Relaxed point defects in In3GaO6 (Pna21)

Each is one defect in a periodic cell, named by the atoms that it adds and removes. Nearby atoms may have rearranged, and its site needn't be the most stable one. Unless it was free, the lattice is the bulk crystal's, which may come from another functional.

Ga in place of one O atom (Ga9In24O47, charge +3), loosely relaxed in r2SCAN:
80
Lattice="5.491 9.3033 0 5.491 -9.3033 0 5.491 0 -9.9673" pbc="T T T"
In 9.196 -5.003 -9.919
In 9.19 4.295 -9.922
In 12 6.14 -9.907
In 6.355 0.549 -9.583
O 11.121 -1.603 -8.799
O 11.162 7.774 -8.757
O 8.402 -2.982 -8.714
O 13.893 -2.936 -8.71
O 13.714 0.053 -8.707
O 10.959 -4.547 -8.584
O 8.182 0.003 -8.619
O 8.079 2.872 -8.61
O 10.887 4.687 -8.616
O 13.603 3.05 -8.496
O 10.787 -7.448 -8.437
O 10.927 1.654 -8.442
Ga 9.037 -7.746 -7.91
Ga 9.147 1.47 -7.935
Ga 11.849 3.217 -7.93
Ga 6.405 3.279 -7.912
In 12.757 -1.42 -7.451
In 7.308 -1.453 -7.168
In 10.062 -3.214 -7.122
In 9.929 6.063 -7.102
O 6.293 -3.009 -6.242
O 9.145 -1.613 -6.226
O 9.004 4.493 -6.159
O 9.058 -7.878 -6.055
O 6.311 0.034 -6.107
O 9.134 1.422 -6.067
O 6.333 3.193 -6.057
O 11.877 3.193 -6.051
O 8.907 7.686 -6.052
O 9.055 -4.64 -5.986
O 11.958 -2.918 -6.035
O 11.97 -0.275 -5.804
In 7.239 1.445 -4.967
In 12.708 1.493 -4.965
In 10 3.17 -4.965
In 9.941 -6.142 -4.943
In 7.308 -4.244 -4.938
In 4.642 -0.314 -4.941
In 10.014 -0.306 -4.934
In 7.337 4.772 -4.939
Ga 7.391 7.626 -4.671
O 5.293 1.541 -3.8
O 10.816 1.557 -3.781
O 8.099 -6.358 -3.66
O 8.084 2.991 -3.744
O 8.317 6.245 -3.718
O 5.569 -4.673 -3.647
O 5.599 -1.702 -3.563
O 2.663 -0.148 -3.629
O 8.305 0.001 -3.622
O 5.563 4.612 -3.624
O 8.399 -2.952 -3.532
O 11.234 -1.613 -3.471
Ga 4.547 -3.172 -3.03
Ga 10.17 -3.17 -2.975
Ga 7.355 -1.494 -2.979
In 6.488 -6.099 -2.179
In 3.746 1.416 -2.224
In 9.243 1.388 -2.164
In 6.502 3.285 -2.119
Ga 6.837 8.632 -2.067
O 1.754 1.24 -1.445
O 4.7 -6.348 -1.18
O 4.604 -3.222 -1.15
O 10.449 -0.102 -1.166
O 7.42 1.646 -1.241
O 4.657 2.973 -1.209
O 7.418 -1.423 -1.111
O 4.667 -0.034 -1.086
O 4.66 6.098 -1.1
O 7.436 -4.701 -0.992
O 7.481 4.733 -1.033
In 6.482 -3.141 -0.086
In 3.625 -1.489 -0.124
In 9.303 -1.461 -0.055
In 6.374 0.389 -0.01

Ga in place of one O atom (Ga9In24O47, charge +5), relaxed in r2SCAN:
80
Lattice="5.491 9.3033 0 5.491 -9.3033 0 5.491 0 -9.9673" pbc="T T T"
In 9.235 -5.005 -9.938
In 9.197 4.232 -9.902
In 9.348 -1.521 -9.848
In 11.974 5.997 -9.791
In 6.403 0.587 -9.588
O 5.817 -1.46 -8.951
O 11.206 -1.604 -8.761
O 8.385 -2.998 -8.744
O 13.947 -2.911 -8.668
O 13.767 0.049 -8.725
O 10.985 -4.541 -8.565
O 8.238 -0.011 -8.647
O 8.076 2.847 -8.595
O 10.853 4.626 -8.574
O 10.802 -7.415 -8.478
O 13.613 3.06 -8.507
O 10.944 1.619 -8.437
Ga 9.068 -7.736 -7.942
Ga 9.167 1.469 -7.923
Ga 11.862 3.171 -7.924
Ga 6.417 3.276 -7.87
In 12.819 -1.394 -7.41
In 7.286 -1.46 -7.221
In 10.116 -3.303 -7.039
In 9.858 5.985 -7.025
O 6.261 -3.017 -6.318
O 9.118 -1.687 -6.302
O 6.339 0.055 -6.181
O 9.106 -7.894 -6.089
O 8.955 4.414 -6.13
O 9.019 -4.691 -5.972
O 11.985 -2.917 -5.986
O 9.162 1.413 -6.049
O 6.315 3.192 -6.019
O 11.841 3.19 -6.043
O 8.913 7.668 -5.982
O 11.95 -0.279 -5.82
In 12.746 1.504 -5.092
In 7.289 -4.19 -4.959
In 9.958 -0.37 -5.031
In 4.698 -0.324 -4.988
In 7.23 1.446 -4.975
In 9.93 -6.158 -4.895
In 10.006 3.143 -4.923
In 7.33 4.761 -4.88
Ga 7.386 7.613 -4.603
O 5.277 1.481 -3.809
O 8.078 -6.42 -3.653
O 5.567 -4.671 -3.662
O 10.889 1.376 -3.705
O 8.12 2.946 -3.71
O 8.314 6.237 -3.663
O 5.606 -1.71 -3.578
O 2.513 -0.105 -3.597
O 8.297 0.006 -3.639
O 5.544 4.617 -3.596
O 8.39 -2.944 -3.531
O 11.168 -1.583 -3.493
Ga 4.547 -3.157 -2.992
Ga 7.353 -1.483 -2.967
Ga 10.149 -3.159 -2.941
Ga 11.779 0.034 -2.58
In 6.536 -6.014 -2.175
In 3.743 1.329 -2.236
In 9.117 1.468 -2.176
In 6.451 3.322 -2.084
O 1.745 1.258 -1.423
O 4.711 -6.315 -1.261
O 10.419 -0.018 -1.219
O 7.353 1.689 -1.207
O 4.61 2.922 -1.225
O 4.65 -3.212 -1.111
O 7.449 -1.406 -1.097
O 4.647 -0.108 -1.068
O 4.695 6.095 -1.07
O 7.495 -4.664 -0.99
O 7.506 4.76 -1.049
In 6.55 -3.141 -0.052
In 9.35 -1.453 -0.065
In 6.392 0.373 -0.004

Ga in place of one O atom (Ga9In24O47, charge -1), loosely relaxed in r2SCAN:
80
Lattice="5.491 9.3033 0 5.491 -9.3033 0 5.491 0 -9.9673" pbc="T T T"
In 11.912 0.378 -9.958
In 9.213 4.3 -9.954
In 12.069 -3.137 -9.892
In 6.437 0.449 -9.893
O 8.417 -3.101 -8.875
O 13.941 -3.005 -8.75
O 11.166 -1.512 -8.787
O 10.93 -4.662 -8.67
O 11.005 4.666 -8.738
O 11.103 7.649 -8.679
O 8.191 0.008 -8.612
O 13.679 0.016 -8.63
O 8.113 2.917 -8.624
O 13.633 3.012 -8.597
O 10.867 -7.587 -8.527
O 10.894 1.706 -8.531
Ga 9.107 -7.785 -7.981
Ga 9.143 1.497 -7.955
Ga 6.391 3.187 -7.991
Ga 11.883 3.192 -7.968
In 9.925 -3.254 -7.257
In 7.21 -1.361 -7.174
In 12.757 -1.358 -7.187
In 10.033 6.062 -7.2
O 11.798 -3.042 -6.488
O 9.077 4.433 -6.356
O 6.39 -3.056 -6.307
O 9.053 -1.641 -6.293
O 9.065 -7.882 -6.118
O 9.034 -4.734 -6.143
O 6.188 0.038 -6.074
O 11.76 0.037 -6.065
O 9.078 1.433 -6.104
O 6.347 3.17 -6.124
O 11.848 3.214 -6.114
O 9.02 7.551 -6.108
In 7.296 4.966 -5.267
In 9.945 -6.167 -5.003
In 7.373 -4.303 -4.997
In 10.014 -0.325 -5.013
In 7.214 1.419 -4.995
In 12.68 1.502 -4.987
In 4.512 -0.381 -4.912
In 9.949 3.231 -4.946
O 8.11 -6.295 -3.777
O 5.328 1.588 -3.781
O 10.819 1.634 -3.806
O 5.737 -4.681 -3.689
O 8.293 -0.009 -3.681
O 2.755 0.062 -3.655
O 8.142 2.785 -3.696
O 8.329 -2.994 -3.552
O 5.689 -1.656 -3.573
O 5.334 4.55 -3.635
O 10.858 -1.512 -3.472
Ga 8.035 5.817 -3.075
Ga 4.794 -3.173 -2.953
Ga 10.096 -3.169 -3.006
Ga 7.419 -1.478 -2.972
Ga 7.182 7.958 -2.883
In 6.449 3.199 -2.298
In 6.53 -6.019 -2.199
In 3.722 1.437 -2.218
In 9.219 1.417 -2.231
O 7.528 4.843 -1.365
O 4.656 -6.235 -1.329
O 1.876 1.626 -1.318
O 7.407 1.7 -1.209
O 4.687 2.993 -1.229
O 7.432 -1.414 -1.106
O 4.708 0.002 -1.103
O 4.664 6.117 -1.118
O 7.487 -4.604 -1.03
O 4.791 -3.181 -1.024
O 10.184 0.07 -0.991
O 1.811 -1.277 -0.944
In 3.714 -4.973 -0.046
In 3.785 -1.456 -0.041
In 9.289 -1.452 -0.005
In 6.516 6.183 -0.032

Ga in place of one O atom (Ga9In24O47, charge +2, atomic moments summing to 0.8 μB), loosely relaxed in r2SCAN:
80
Lattice="5.491 9.3033 0 5.491 -9.3033 0 5.491 0 -9.9673" pbc="T T T"
In 12.084 -3.155 -9.962
In 11.922 0.34 -9.953
In 9.205 4.283 -9.954
In 12.002 6.109 -9.9
In 6.385 0.512 -9.653
O 8.432 -3.105 -8.886
O 13.971 -3.016 -8.765
O 11.2 -1.558 -8.827
O 11.235 7.818 -8.839
O 10.956 -4.614 -8.658
O 8.209 -0.03 -8.67
O 13.762 0.015 -8.71
O 10.938 4.658 -8.682
O 10.889 1.711 -8.583
O 8.103 2.884 -8.608
O 13.609 3.026 -8.597
O 10.828 -7.473 -8.488
Ga 9.073 -7.762 -7.968
Ga 9.163 1.459 -7.97
Ga 11.866 3.176 -7.966
Ga 6.416 3.267 -7.917
In 9.958 -3.28 -7.227
In 12.761 -1.375 -7.219
In 7.208 -1.385 -7.144
In 9.948 6.003 -7.133
O 6.351 -3.091 -6.362
O 11.799 -2.994 -6.349
O 9.057 -1.657 -6.326
O 11.743 0.085 -6.19
O 9.047 7.616 -6.185
O 9.094 -7.861 -6.117
O 9.016 -4.733 -6.105
O 6.207 0.064 -6.094
O 9.099 1.432 -6.108
O 6.364 3.239 -6.063
O 11.808 3.205 -6.105
O 8.99 4.565 -6.03
In 10.057 -0.388 -5.072
In 12.721 1.484 -5.069
In 9.95 -6.149 -4.982
In 7.334 -4.297 -4.995
In 7.223 1.452 -5.002
In 7.225 5.038 -5.046
In 4.509 -0.362 -4.94
In 9.97 3.13 -4.949
O 8.072 -6.302 -3.759
O 5.35 1.608 -3.783
O 5.646 -4.716 -3.688
O 8.33 0.004 -3.7
O 2.692 0.054 -3.667
O 10.903 1.447 -3.734
O 8.141 2.912 -3.724
O 5.493 4.618 -3.664
O 8.362 -2.988 -3.571
O 5.69 -1.673 -3.619
O 11.024 -1.57 -3.544
Ga 4.792 -3.18 -3.01
Ga 10.117 -3.143 -2.993
Ga 7.426 -1.472 -3.007
Ga 7.893 6.179 -2.682
Ga 12.057 -0.341 -2.522
In 3.753 1.368 -2.26
In 6.45 3.176 -2.255
In 6.534 -6.105 -2.213
In 9.203 1.389 -2.229
O 1.746 1.233 -1.467
O 1.981 -1.72 -1.423
O 4.691 -6.334 -1.287
O 4.616 2.995 -1.307
O 7.518 4.82 -1.322
O 10.457 -0.082 -1.229
O 7.419 1.662 -1.22
O 4.766 -3.242 -1.103
O 7.481 -1.425 -1.138
O 4.713 -0.034 -1.103
O 4.689 6.092 -1.112
O 7.457 -4.71 -1.021
In 3.796 -1.497 -0.054
In 9.329 -1.456 -0.053
In 3.749 -5.012 -0.029

Ga in place of one O atom (Ga9In24O47, charge +4, atomic moments summing to 0.7 μB), loosely relaxed in r2SCAN:
80
Lattice="5.491 9.3033 0 5.491 -9.3033 0 5.491 0 -9.9673" pbc="T T T"
In 9.226 -5.006 -9.931
In 9.31 -1.515 -9.885
In 9.195 4.256 -9.9
In 11.991 6.02 -9.819
In 6.406 0.551 -9.591
O 5.789 -1.482 -8.902
O 11.182 -1.606 -8.764
O 8.401 -3.017 -8.725
O 13.936 -2.92 -8.675
O 13.756 0.038 -8.713
O 10.992 -4.55 -8.572
O 8.239 -0.012 -8.627
O 8.084 2.852 -8.594
O 10.874 4.644 -8.585
O 10.81 -7.433 -8.487
O 13.62 3.048 -8.502
O 10.949 1.623 -8.427
Ga 9.076 -7.749 -7.947
Ga 9.17 1.47 -7.917
Ga 11.868 3.182 -7.931
Ga 6.418 3.267 -7.881
In 12.806 -1.412 -7.415
In 7.291 -1.466 -7.206
In 10.1 -3.291 -7.067
In 9.876 5.998 -7.04
O 6.263 -3.011 -6.281
O 9.118 -1.684 -6.277
O 6.335 0.051 -6.165
O 9.106 -7.901 -6.091
O 8.968 4.427 -6.133
O 9.026 -4.689 -5.983
O 11.968 -2.924 -5.996
O 9.168 1.416 -6.039
O 6.327 3.192 -6.025
O 11.848 3.191 -6.047
O 8.912 7.667 -5.988
O 11.951 -0.282 -5.821
In 12.747 1.506 -5.096
In 9.957 -0.36 -5.015
In 4.688 -0.329 -4.978
In 7.234 1.443 -4.972
In 9.933 -6.155 -4.909
In 7.299 -4.208 -4.949
In 10.008 3.149 -4.921
In 7.335 4.767 -4.894
Ga 7.38 7.619 -4.617
O 5.281 1.494 -3.808
O 8.076 -6.4 -3.671
O 5.556 -4.672 -3.662
O 10.897 1.367 -3.702
O 8.117 2.953 -3.711
O 8.309 6.245 -3.68
O 5.599 -1.705 -3.566
O 2.525 -0.097 -3.605
O 8.29 0.004 -3.632
O 5.548 4.618 -3.605
O 8.391 -2.945 -3.529
O 11.168 -1.581 -3.486
Ga 4.54 -3.16 -2.995
Ga 7.35 -1.489 -2.963
Ga 10.151 -3.163 -2.939
Ga 11.805 0.022 -2.562
In 6.525 -6.013 -2.177
In 3.742 1.35 -2.234
In 9.123 1.458 -2.169
In 6.452 3.319 -2.089
O 1.741 1.279 -1.419
O 4.703 -6.314 -1.256
O 10.426 -0.034 -1.227
O 7.358 1.689 -1.199
O 4.616 2.935 -1.213
O 4.646 -3.216 -1.116
O 7.439 -1.409 -1.094
O 4.652 -0.086 -1.073
O 7.51 4.751 -1.06
O 4.691 6.095 -1.072
O 7.494 -4.657 -1.005
In 6.54 -3.145 -0.055
In 9.344 -1.457 -0.065
In 6.384 0.373 0.001

In in place of one O atom (Ga8In25O47, charge +3), loosely relaxed in r2SCAN:
80
Lattice="5.491 9.3033 0 5.491 -9.3033 0 5.491 0 -9.9673" pbc="T T T"
In 9.183 -5.004 -9.921
In 9.165 4.29 -9.928
In 11.975 6.091 -9.849
In 6.338 0.611 -9.594
O 11.1 -1.606 -8.811
O 11.144 7.754 -8.751
O 8.389 -3.005 -8.704
O 13.871 -2.94 -8.721
O 13.689 0.063 -8.717
O 10.945 -4.54 -8.588
O 8.149 0.008 -8.617
O 8.062 2.885 -8.596
O 10.851 4.666 -8.603
O 13.574 3.052 -8.504
O 10.765 -7.425 -8.423
O 10.903 1.638 -8.442
Ga 9.015 -7.74 -7.916
Ga 9.121 1.469 -7.932
Ga 11.823 3.198 -7.928
Ga 6.391 3.296 -7.899
In 12.739 -1.411 -7.482
In 7.268 -1.445 -7.167
In 10.039 -3.223 -7.114
In 9.902 6.062 -7.102
O 6.272 -3.02 -6.253
O 9.12 -1.602 -6.259
O 9.037 -7.866 -6.067
O 11.954 -2.93 -6.081
O 6.283 0.041 -6.1
O 9.105 1.427 -6.065
O 11.848 3.188 -6.053
O 8.982 4.512 -6.129
O 8.886 7.687 -6.08
O 9.032 -4.638 -5.98
O 6.317 3.201 -6.049
O 11.94 -0.268 -5.835
In 9.919 -6.148 -4.952
In 7.215 1.45 -4.956
In 12.69 1.492 -4.97
In 9.975 3.166 -4.959
In 7.273 -4.257 -4.941
In 4.611 -0.309 -4.941
In 9.981 -0.311 -4.946
In 7.308 4.781 -4.923
Ga 7.36 7.63 -4.744
O 10.798 1.548 -3.783
O 5.28 1.554 -3.793
O 8.075 -6.342 -3.675
O 2.707 -0.127 -3.717
O 8.067 3.001 -3.74
O 8.266 6.291 -3.695
O 5.53 -4.672 -3.645
O 5.57 -1.704 -3.568
O 11.146 -1.688 -3.589
O 8.281 -0.004 -3.622
O 5.534 4.595 -3.627
O 8.341 -2.969 -3.534
Ga 4.517 -3.167 -3.026
Ga 10.108 -3.202 -2.994
Ga 7.322 -1.497 -2.981
In 6.473 -6.096 -2.18
In 3.737 1.434 -2.221
In 9.231 1.385 -2.165
In 6.491 3.29 -2.121
In 6.922 8.407 -2.006
O 1.781 1.327 -1.4
O 4.685 -6.347 -1.179
O 7.41 1.653 -1.25
O 4.66 2.976 -1.194
O 4.588 -3.223 -1.147
O 7.396 -1.422 -1.113
O 10.401 -0.073 -1.118
O 4.643 -0.036 -1.086
O 4.651 6.101 -1.113
O 7.429 -4.692 -1.009
O 7.467 4.737 -1.032
In 6.471 -3.148 -0.098
In 9.288 -1.466 -0.054
In 3.671 -1.494 -0.043
In 6.36 0.401 -0.031

In in place of one O atom (Ga8In25O47, charge +5), loosely relaxed in r2SCAN:
80
Lattice="5.491 9.3033 0 5.491 -9.3033 0 5.491 0 -9.9673" pbc="T T T"
In 9.216 -4.995 -9.936
In 9.16 4.246 -9.901
In 9.323 -1.508 -9.845
In 11.956 5.984 -9.789
In 6.392 0.633 -9.519
O 5.822 -1.468 -8.96
O 11.183 -1.591 -8.769
O 8.378 -3.003 -8.745
O 13.926 -2.934 -8.687
O 13.726 0.053 -8.71
O 10.97 -4.521 -8.579
O 8.221 -0.012 -8.63
O 8.039 2.839 -8.598
O 10.823 4.626 -8.576
O 10.752 -7.359 -8.477
O 13.576 3.075 -8.516
O 10.929 1.607 -8.417
Ga 9.026 -7.722 -7.95
Ga 9.148 1.474 -7.918
Ga 11.831 3.173 -7.925
Ga 6.395 3.308 -7.862
In 12.794 -1.402 -7.43
In 7.255 -1.465 -7.213
In 10.081 -3.3 -7.053
In 9.831 5.964 -7.029
O 6.233 -3.027 -6.323
O 9.085 -1.693 -6.296
O 6.292 0.053 -6.183
O 9.07 -7.892 -6.101
O 8.926 4.393 -6.133
O 9.001 -4.688 -5.975
O 11.981 -2.953 -6.049
O 9.129 1.406 -6.049
O 6.298 3.186 -6.02
O 11.825 3.19 -6.046
O 8.904 7.652 -6.029
O 11.942 -0.306 -5.789
In 12.723 1.504 -5.09
In 7.258 -4.207 -4.97
In 9.925 -0.369 -5.039
In 4.651 -0.329 -4.972
In 7.206 1.431 -4.976
In 9.905 -6.172 -4.923
In 9.983 3.138 -4.916
In 7.303 4.748 -4.882
Ga 7.386 7.579 -4.678
O 5.276 1.497 -3.813
O 8.062 -6.425 -3.658
O 5.538 -4.666 -3.67
O 2.665 -0.127 -3.682
O 10.844 1.418 -3.737
O 8.083 2.947 -3.711
O 8.286 6.235 -3.678
O 5.588 -1.713 -3.583
O 11.105 -1.712 -3.59
O 8.288 -0.007 -3.63
O 5.515 4.578 -3.61
O 8.339 -2.974 -3.53
Ga 4.526 -3.157 -2.998
Ga 10.089 -3.229 -2.954
Ga 7.33 -1.496 -2.967
In 11.838 -0.092 -2.506
In 6.516 -6.008 -2.181
In 3.764 1.37 -2.23
In 9.091 1.488 -2.177
In 6.45 3.334 -2.087
O 4.683 -6.285 -1.28
O 1.802 1.351 -1.322
O 7.332 1.696 -1.202
O 4.624 2.945 -1.194
O 4.624 -3.193 -1.116
O 7.426 -1.404 -1.099
O 4.625 -0.098 -1.068
O 10.331 0.055 -1.081
O 7.5 4.779 -1.066
O 4.684 6.109 -1.084
O 7.479 -4.646 -1.014
In 6.526 -3.135 -0.069
In 9.321 -1.464 -0.043
In 6.37 0.377 -0.007

In in place of one O atom (Ga8In25O47, charge -1), loosely relaxed in r2SCAN:
80
Lattice="5.491 9.3033 0 5.491 -9.3033 0 5.491 0 -9.9673" pbc="T T T"
In 11.895 0.368 -9.954
In 12.065 -3.138 -9.883
In 6.437 0.447 -9.887
In 9.208 4.309 -9.935
O 8.429 -3.1 -8.873
O 13.941 -3.02 -8.755
O 11.171 -1.481 -8.813
O 10.913 -4.669 -8.677
O 11.007 4.665 -8.731
O 11.092 7.631 -8.656
O 8.183 0.015 -8.606
O 13.681 0.014 -8.634
O 8.087 2.898 -8.65
O 13.627 3.007 -8.58
O 10.843 -7.622 -8.537
O 10.889 1.7 -8.512
Ga 9.09 -7.788 -7.968
Ga 6.357 3.155 -8.047
Ga 11.873 3.193 -7.96
Ga 9.135 1.507 -7.946
In 9.9 -3.256 -7.26
In 7.207 -1.337 -7.158
In 12.755 -1.327 -7.194
In 10.064 6.088 -7.217
O 11.796 -3.028 -6.572
O 9.165 4.386 -6.452
O 6.402 -3.035 -6.281
O 9.064 -1.622 -6.308
O 6.331 3.124 -6.176
O 9.07 -7.87 -6.108
O 9.051 -4.731 -6.125
O 6.186 0.056 -6.061
O 9.07 1.446 -6.094
O 11.859 3.223 -6.104
O 9.026 7.563 -6.129
O 11.769 0.046 -6.048
In 7.337 4.905 -5.489
In 9.966 -6.158 -4.985
In 7.385 -4.3 -4.992
In 10.01 -0.305 -5.022
In 7.216 1.429 -4.967
In 12.69 1.524 -4.981
In 4.511 -0.38 -4.908
In 9.958 3.244 -4.933
O 8.132 -6.286 -3.765
O 5.348 1.602 -3.762
O 10.838 1.652 -3.797
O 5.749 -4.671 -3.681
O 8.304 0.01 -3.683
O 2.764 0.082 -3.661
O 8.163 2.803 -3.668
O 8.336 -2.989 -3.557
O 5.724 -1.613 -3.573
O 5.333 4.546 -3.572
O 10.809 -1.481 -3.447
In 7.985 5.798 -3.192
Ga 10.095 -3.168 -2.989
Ga 7.456 -1.463 -2.967
Ga 4.867 -3.137 -2.948
Ga 7.109 8.064 -2.844
In 6.426 3.164 -2.257
In 6.529 -6.023 -2.197
In 3.72 1.439 -2.213
In 9.233 1.419 -2.219
O 1.848 1.584 -1.357
O 4.666 -6.241 -1.307
O 7.482 4.759 -1.267
O 7.411 1.662 -1.208
O 4.673 2.959 -1.174
O 7.436 -1.423 -1.106
O 4.697 -0.012 -1.119
O 4.665 6.121 -1.103
O 7.478 -4.61 -1.021
O 4.779 -3.179 -1.035
O 10.2 0.055 -0.999
O 1.804 -1.293 -0.921
In 3.7 -4.985 -0.035
In 3.781 -1.453 -0.031
In 9.287 -1.454 -0.006
In 6.514 6.166 -0.01

In in place of one O atom (Ga8In25O47, charge +4, atomic moments summing to 0.6 μB), loosely relaxed in r2SCAN:
80
Lattice="5.491 9.3033 0 5.491 -9.3033 0 5.491 0 -9.9673" pbc="T T T"
In 9.195 -4.99 -9.931
In 9.231 -1.494 -9.939
In 9.167 4.274 -9.903
In 11.969 6.068 -9.846
In 6.388 0.581 -9.516
O 11.231 7.819 -8.854
O 11.129 -1.59 -8.787
O 8.383 -3.006 -8.725
O 13.9 -2.94 -8.694
O 13.698 0.057 -8.71
O 10.964 -4.533 -8.588
O 8.217 -0.006 -8.591
O 8.065 2.867 -8.585
O 10.853 4.664 -8.598
O 10.761 -7.385 -8.481
O 13.582 3.072 -8.509
O 10.926 1.637 -8.421
Ga 9.027 -7.731 -7.953
Ga 9.151 1.482 -7.909
Ga 11.836 3.203 -7.926
Ga 6.397 3.296 -7.887
In 12.764 -1.412 -7.452
In 7.263 -1.475 -7.185
In 10.063 -3.273 -7.088
In 9.854 5.986 -7.051
O 6.241 -3.032 -6.284
O 9.085 -1.689 -6.247
O 6.293 0.045 -6.158
O 9.068 -7.887 -6.102
O 11.975 -2.961 -6.074
O 8.969 4.408 -6.126
O 8.9 7.658 -6.053
O 9.015 -4.677 -5.983
O 9.141 1.407 -6.036
O 6.313 3.179 -6.039
O 11.837 3.18 -6.043
O 11.946 -0.306 -5.812
In 12.722 1.488 -5.059
In 7.271 -4.229 -4.959
In 9.95 -0.361 -5
In 4.642 -0.327 -4.967
In 7.213 1.428 -4.968
In 9.915 -6.17 -4.942
In 9.999 3.122 -4.905
In 7.315 4.744 -4.912
Ga 7.385 7.583 -4.702
O 5.286 1.516 -3.811
O 8.073 -6.402 -3.667
O 5.541 -4.68 -3.661
O 2.694 -0.121 -3.711
O 10.878 1.371 -3.702
O 8.094 2.947 -3.717
O 8.286 6.234 -3.706
O 5.579 -1.72 -3.582
O 11.106 -1.728 -3.621
O 8.278 -0.012 -3.62
O 5.527 4.576 -3.625
O 8.332 -2.985 -3.523
Ga 4.519 -3.17 -3.01
Ga 10.092 -3.231 -2.975
Ga 7.322 -1.504 -2.968
In 11.951 -0.257 -2.372
In 6.509 -6.026 -2.165
In 3.756 1.405 -2.233
In 9.123 1.464 -2.173
In 6.462 3.326 -2.096
O 4.662 -6.272 -1.28
O 1.8 1.4 -1.314
O 7.353 1.698 -1.197
O 4.633 2.97 -1.196
O 4.607 -3.201 -1.133
O 7.406 -1.406 -1.101
O 4.634 -0.063 -1.086
O 10.318 0.043 -1.067
O 7.487 4.779 -1.067
O 4.664 6.122 -1.102
O 7.468 -4.641 -1.01
In 6.493 -3.131 -0.075
In 9.294 -1.463 -0.038
In 6.353 0.387 -0.008
